Relaxed structures from a DFT study of SiH3(NMe2) adsorbed on hydroxylated monoclinic HfO2(-111), with 2.3 terminal OH and 2.3 bridging OH per nm²

They can include metastable forms and reference structures, such as a clean host or a free molecule. Learned potentials proposed many of the starting structures, and made any amorphous part.

A slab (C2H21Hf36NO78Si), relaxed in r2SCAN+rVV10 with the first 45 atoms held:
139
Lattice="11.8704 0 0 -4.9449 11.0328 0 0 0 32" pbc="T T F"
H 5.751 0.775 5.004
H 0.148 4.439 5
H 6.411 8.122 5.001
O 6.536 0.742 5.556
O 0.933 4.409 5.553
O 7.196 8.091 5.554
H 7.313 2.317 5.789
H 1.708 5.995 5.787
H -3.897 9.674 5.787
O 7.827 3.063 6.194
O 2.221 6.74 6.193
O -3.384 10.418 6.194
O 10.59 0.437 6.717
O 4.985 4.115 6.717
O -0.62 7.793 6.717
O 4.18 0.523 6.891
O -1.425 4.201 6.891
O 4.84 7.878 6.891
O 1.743 1.992 7.309
Hf 9.5 2.307 7.263
O 8.008 5.67 7.308
Hf 3.895 5.984 7.263
O 2.403 9.348 7.307
Hf -1.71 9.662 7.263
Hf 6.26 0.164 7.485
O 8.253 0.694 7.528
Hf 3.756 2.563 7.468
Hf 0.655 3.841 7.484
O 2.648 4.372 7.528
Hf -1.849 6.241 7.467
Hf 6.92 7.519 7.484
O -2.957 8.05 7.527
Hf 4.416 9.918 7.467
Hf 0.508 0.409 7.787
Hf 6.774 4.087 7.787
Hf 1.168 7.764 7.787
O 5.817 2.115 8.188
O 0.213 5.793 8.187
O 6.478 9.47 8.187
O -0.555 2.245 8.378
O 5.71 5.923 8.378
O 0.104 9.6 8.378
O 8.502 3.201 8.729
O 2.897 6.879 8.728
O -2.708 10.556 8.728
O 3.7 2.775 9.428
O -1.908 6.455 9.444
O 4.372 10.127 9.432
O 6.611 0.145 9.79
O 1.006 3.835 9.783
O 7.293 7.52 9.812
O 0.208 0.289 9.95
O 6.47 3.982 9.934
O 0.859 7.658 9.948
Hf 5.492 1.979 10.288
Hf -0.127 5.668 10.316
Hf 6.159 9.327 10.291
Hf -0.263 2.283 10.541
Hf 6.001 5.966 10.534
O 4.22 0.416 10.587
O -1.386 4.083 10.595
O 4.879 7.771 10.572
Hf 0.377 9.638 10.586
O 9.636 1.666 10.694
Hf 8.515 3.487 10.747
O 4.027 5.366 10.685
Hf 2.901 7.176 10.747
O -1.599 9.036 10.7
Hf -2.688 10.863 10.751
Hf 8.358 0.113 10.972
Hf 2.753 3.807 10.969
Hf -2.817 7.45 11.04
O 1.772 1.81 11.337
O 2.42 9.158 11.345
O 8.032 5.46 11.355
O 7.23 1.95 11.491
O 1.628 5.632 11.509
O -3.976 9.313 11.577
O 4.545 3.003 11.832
O -1.065 6.635 11.898
O 5.192 10.284 11.86
O -0.257 2.581 12.566
O 6.015 6.31 12.559
O 0.343 9.904 12.619
O 8.815 3.494 12.9
O 3.219 7.198 12.898
O -2.355 10.935 12.898
O 8.041 0.005 13.063
O 2.432 3.682 13.064
O -3.177 7.327 13.144
Hf 1.494 1.71 13.496
Hf 7.748 5.348 13.482
Hf 2.107 9.042 13.476
Hf -3.627 9.378 13.731
O 5.591 1.421 13.763
Hf 7.589 1.935 13.786
Hf 4.499 3.248 13.788
O 0.006 5.047 13.827
Hf 1.996 5.613 13.799
Hf 5.125 10.579 13.807
O 0.203 0.142 13.861
O 6.506 3.785 13.938
Hf -1.259 3.431 14.049
Hf -1.104 6.802 13.962
Hf 5.002 7.153 14.033
O 0.918 7.438 13.993
O 6.3 8.799 13.99
Hf -0.61 10.914 14.166
O -1.561 8.892 14.338
O 9.666 1.558 14.423
O 4.076 5.277 14.402
O 3.912 9.01 14.542
O 3.276 1.751 14.573
O 9.498 5.24 14.583
O 1.229 10.128 15.022
O 0.428 2.678 15.106
O 6.655 6.293 15.099
H -2.784 10.462 15.39
H 0.952 3.424 15.503
H 7.269 6.958 15.467
H 1.714 10.857 15.483
O 7.322 1.421 15.739
O 1.767 4.96 15.725
O -3.566 8.345 15.74
Si -1.951 9.118 16.079
H -0.802 10.213 16.115
H 2.583 4.894 16.229
H 8.118 1.409 16.276
N -1.096 7.488 16.363
H 0.81 8.425 16.378
H 7.692 8.731 16.377
H -2.786 6.304 16.873
H 0.785 6.766 17.011
C 0.241 7.711 16.966
C -1.819 6.587 17.279
H -1.23 5.677 17.425
H -2.351 9.477 17.486
H 0.13 8.105 17.985
H -1.962 7.058 18.261

A slab (C2H21Hf36NO78Si), relaxed in r2SCAN+rVV10 with the first 45 atoms held:
139
Lattice="11.8704 0 0 -4.9449 11.0328 0 0 0 32" pbc="T T F"
H 5.751 0.775 5.004
H 0.148 4.439 5
H 6.411 8.122 5.001
O 6.536 0.742 5.556
O 0.933 4.409 5.553
O 7.196 8.091 5.554
H 7.313 2.317 5.789
H 1.708 5.995 5.787
H -3.897 9.674 5.787
O 7.827 3.063 6.194
O 2.221 6.74 6.193
O -3.384 10.418 6.194
O 10.59 0.437 6.717
O 4.985 4.115 6.717
O -0.62 7.793 6.717
O 4.18 0.523 6.891
O -1.425 4.201 6.891
O 4.84 7.878 6.891
O 1.743 1.992 7.309
Hf 9.5 2.307 7.263
O 8.008 5.67 7.308
Hf 3.895 5.984 7.263
O 2.403 9.348 7.307
Hf -1.71 9.662 7.263
Hf 6.26 0.164 7.485
O 8.253 0.694 7.528
Hf 3.756 2.563 7.468
Hf 0.655 3.841 7.484
O 2.648 4.372 7.528
Hf -1.849 6.241 7.467
Hf 6.92 7.519 7.484
O -2.957 8.05 7.527
Hf 4.416 9.918 7.467
Hf 0.508 0.409 7.787
Hf 6.774 4.087 7.787
Hf 1.168 7.764 7.787
O 5.817 2.115 8.188
O 0.213 5.793 8.187
O 6.478 9.47 8.187
O -0.555 2.245 8.378
O 5.71 5.923 8.378
O 0.104 9.6 8.378
O 8.502 3.201 8.729
O 2.897 6.879 8.728
O -2.708 10.556 8.728
O 3.698 2.767 9.428
O -1.907 6.454 9.439
O 4.368 10.122 9.434
O 6.609 0.141 9.791
O 1.006 3.83 9.784
O 7.287 7.513 9.803
O 0.211 0.291 9.945
O 6.471 3.982 9.936
O 0.86 7.661 9.95
Hf 5.493 1.977 10.288
Hf -0.122 5.662 10.312
Hf 6.154 9.329 10.288
Hf -0.266 2.277 10.535
Hf 5.999 5.963 10.539
O 4.221 0.415 10.608
O -1.384 4.082 10.6
O 4.883 7.772 10.592
Hf 0.386 9.637 10.602
O 9.632 1.665 10.674
Hf 8.513 3.481 10.747
O 4.026 5.369 10.678
O -1.595 9.034 10.704
Hf -2.682 10.857 10.749
Hf 2.9 7.181 10.751
Hf 8.357 0.112 10.98
Hf 2.756 3.813 10.966
Hf -2.823 7.447 11.015
O 1.781 1.799 11.341
O 8.036 5.461 11.358
O 2.43 9.158 11.354
O 7.227 1.941 11.489
O 1.628 5.64 11.498
O -3.974 9.309 11.548
O 4.554 3.016 11.827
O -1.081 6.634 11.883
O 5.215 10.317 11.859
O -0.267 2.544 12.56
O 6.007 6.279 12.569
O 0.356 9.894 12.626
O 8.807 3.464 12.884
O 3.213 7.2 12.91
O 2.43 3.698 13.05
O -2.372 10.912 12.953
O 8.048 0.003 13.072
O -3.168 7.331 13.142
Hf 1.486 1.714 13.484
Hf 7.749 5.332 13.482
Hf 2.091 9.044 13.497
Hf -3.613 9.326 13.703
O 5.6 1.443 13.781
Hf 7.595 1.927 13.796
Hf 4.504 3.265 13.781
O 0.002 5.047 13.792
Hf 1.989 5.616 13.808
Hf 5.146 10.573 13.812
Hf -1.113 6.806 13.925
O 6.305 8.775 13.917
O 0.249 0.114 13.962
Hf -1.261 3.424 14.042
O 6.516 3.791 13.961
Hf 5 7.156 14.035
O 0.904 7.433 13.992
Hf -0.604 10.94 14.207
O 9.681 1.549 14.428
O 4.08 5.281 14.414
O -1.536 8.935 14.41
O 3.268 1.778 14.533
O 9.504 5.194 14.527
O 3.928 9.017 14.547
O 1.205 10.134 15.042
O 0.436 2.695 15.094
O 6.694 6.337 15.107
H 0.951 3.45 15.491
H 1.713 10.856 15.491
H 7.277 6.969 15.551
O 1.742 4.968 15.721
O 7.344 1.419 15.752
H -1.861 7.131 15.848
O -3.485 8.926 15.776
H 1.642 0.319 16.102
H 8.146 1.408 16.281
H 2.529 4.938 16.272
Si -1.625 8.673 16.251
H -0.163 8.377 16.404
N -1.324 10.58 16.397
H 7.787 9.099 16.507
C 2.444 0.323 16.836
H 2.717 1.365 17.013
H 0.551 10.159 17.292
H 4.999 0.831 17.384
C -0.293 10.827 17.431
H -2.085 8.477 17.679
H -2.891 10.935 17.773
H -0.717 10.65 18.426
